Relaxed structures: In0.3125Ga0.6875As0.75Sb0.25/In0.3125Al0.6875As0.375Sb0.625 on InP(001)

Each layer is strained to the substrate's lattice, and an alloy is one quasirandom cell.

A superlattice of the two layers (Al18As29Ga15In15Sb19), relaxed in r2SCAN:
96
Lattice="8.3226 0 0 0 8.3226 0 0 0 36.6434" pbc="T T T"
Ga 4.16 0.033 0.512
Ga 4.094 4.11 0.512
Ga 0.103 4.068 0.596
In 8.314 0.073 0.656
As 2.231 0.037 1.997
As 2.127 4.1 1.997
Sb 6.225 4.185 2.078
As 6.082 8.29 2.067
In 2.211 6.251 3.514
Ga 6.099 6.356 3.583
In 2.159 2.043 3.657
In 6.184 1.965 3.749
Sb 8.247 6.386 5.073
As 0.032 1.895 5.2
As 4.23 6.293 5.208
As 4.146 2.052 5.364
In 8.314 4.083 6.58
Ga 4.183 4.204 6.57
Ga 0.007 0.039 6.808
Ga 4.164 8.31 6.755
As 2.095 0 8.186
As 6.236 0.013 8.197
Sb 2.184 4.176 8.228
Sb 6.149 4.161 8.247
Ga 2.129 1.976 9.686
Ga 6.203 1.986 9.695
Ga 6.217 6.347 9.681
Ga 2.111 6.361 9.677
As 8.32 2.106 11.017
As 0.008 6.225 10.992
As 4.172 2.004 11.124
As 4.158 6.319 11.106
Ga 0.053 4.184 12.383
Ga 4.109 4.16 12.397
Ga 4.178 8.321 12.592
In 8.281 8.305 12.591
As 2.084 4.151 13.787
As 2.173 0.016 13.975
Sb 6.236 4.245 13.953
As 6.126 8.243 14.121
In 2.171 6.195 15.434
In 2.079 2.131 15.49
In 6.239 2.041 15.649
Ga 6.122 6.293 15.617
As 4.104 2.104 17.147
As 4.17 6.23 17.142
Sb 8.29 6.24 17.116
As 0.053 2.095 17.175
Al 4.064 0.033 18.484
Al 4.084 4.138 18.521
Al 0.114 0.107 18.603
Al 0.081 4.068 18.642
Sb 6.211 0.047 20.039
As 2.128 0.116 20.006
As 2.13 4.049 20.027
Sb 6.193 4.123 20.113
Al 2.128 2.067 21.55
In 2.154 6.255 21.486
Al 6.115 6.273 21.607
Al 6.213 2.055 21.735
As 0.046 2.068 22.957
As 4.131 1.995 23.083
Sb 8.235 6.239 23.101
As 4.219 6.343 23.127
Al 4.182 0.012 24.58
In 4.188 4.164 24.61
In 8.299 0.132 24.729
In 8.291 4.013 24.716
Sb 2.21 8.275 26.304
Sb 6.105 0.049 26.421
Sb 2.11 4.21 26.41
Sb 6.2 4.109 26.531
Al 2.096 6.277 27.987
Al 6.235 6.27 28.033
In 2.183 2.046 28.095
Al 6.094 2.048 28.15
Sb 0.036 6.267 29.633
As 4.222 2.059 29.719
Sb 8.24 2.054 29.685
Sb 4.136 6.252 29.651
Al 4.089 4.042 31.142
Al 4.107 0.108 31.192
Al 0.085 4.159 31.248
Al 0.081 8.322 31.3
As 2.127 4.02 32.628
As 2.126 0.142 32.66
Sb 6.201 4.142 32.727
Sb 6.218 0.012 32.806
In 2.215 6.237 34.068
Al 2.101 2.089 34.21
Al 6.083 6.206 34.332
Al 6.253 2.113 34.401
As 4.134 2.079 35.701
As 0.057 2.154 35.684
Sb 8.305 6.153 35.699
As 4.167 6.229 35.829
